Tetragonal Fe7InN2 from first principles

This crystal was derived from Mn7InN2 (P4/mmm; itself a constructed crystal) by replacing Mn by Fe.

Method
PBEsol: plane-wave DFT (GPAW), gave the structure
MACE-MPA-0: machine-learned potential, relaxed for itself
r2SCAN: meta-GGA DFT (VASP), at the PBEsol geometry

Computing times, on virtual CPUs of a shared Intel Xeon server
Method | k-points | One run
PBEsol (GPAW) | 8×8×4 | 4.7 min on 8 CPUs
r2SCAN (VASP) | 8×8×4 | not given
MACE-MPA-0 | n/a | under 1 s on 1 CPU
PBEsol+DMFT (w2dynamics) | 12×12×6 | not given
One run is the wall time to compute the 10-atom cell from scratch, at fixed geometry with those k-points, plus any analysis of its bands, orbitals and charges, which differs between methods. DMFT's k-points and times are for primitive cells, which can have fewer atoms, and one run covers its bands and all the iterations of its loop.

In a related crystal, the density of states at E_F still moved on a denser k-mesh. The density of states is a broadened average over interpolated bands, and can be 20% or more from the value at the Fermi level itself. The spins were started parallel, and another order may lie lower.

Properties
Property | Method and value
Formation energy (eV/atom) | PBEsol gives −0.111, MACE-MPA-0 gives −0.050
Spin moment per atom (μB) | PBEsol gives 1.23, r2SCAN gives 1.71
Volume per atom (Å³) | PBEsol gives 10.76, MACE-MPA-0 gives 11.17
Bulk modulus (GPa) | MACE-MPA-0 gives 168
Density of states at E_F (states/eV per atom) | PBEsol gives 0.96, r2SCAN gives 0.70

It has no band gap in PBEsol, and the states at the Fermi level are mainly Fe d. The hybrid HSE06 in the program VASP has no result, as it failed a test of convergence. Dynamical mean-field theory (PBEsol+DMFT in w2dynamics; U = 7.2 eV and J = 0.82 eV on Fe d; a static U of 6 eV on N p) describes the paramagnet at 600 K. Such results depend on U and J, and some true Mott insulators stay metals. The paramagnet is a metal whose carriers scatter off the localised d electrons of Fe, so no mass enhancement is given. It has unscreened d moments of up to 2.6 μB.

Stability
At 0 K, MACE-MPA-0 finds no imaginary vibration in a supercell of 40 atoms.

Structure
The crystal is tetragonal (P4/mmm). Its primitive cell in POSCAR format:
Fe7InN2
1.0
3.8069 0 0
0 3.8069 0
0 0 7.4221
N Fe In
2 7 1
Direct
0 0 0.2475
0 0 0.7525
0 0 0
0 0 0.5
0.5 0.5 0
0 0.5 0.2279
0 0.5 0.7721
0.5 0 0.2279
0.5 0 0.7721
0.5 0.5 0.5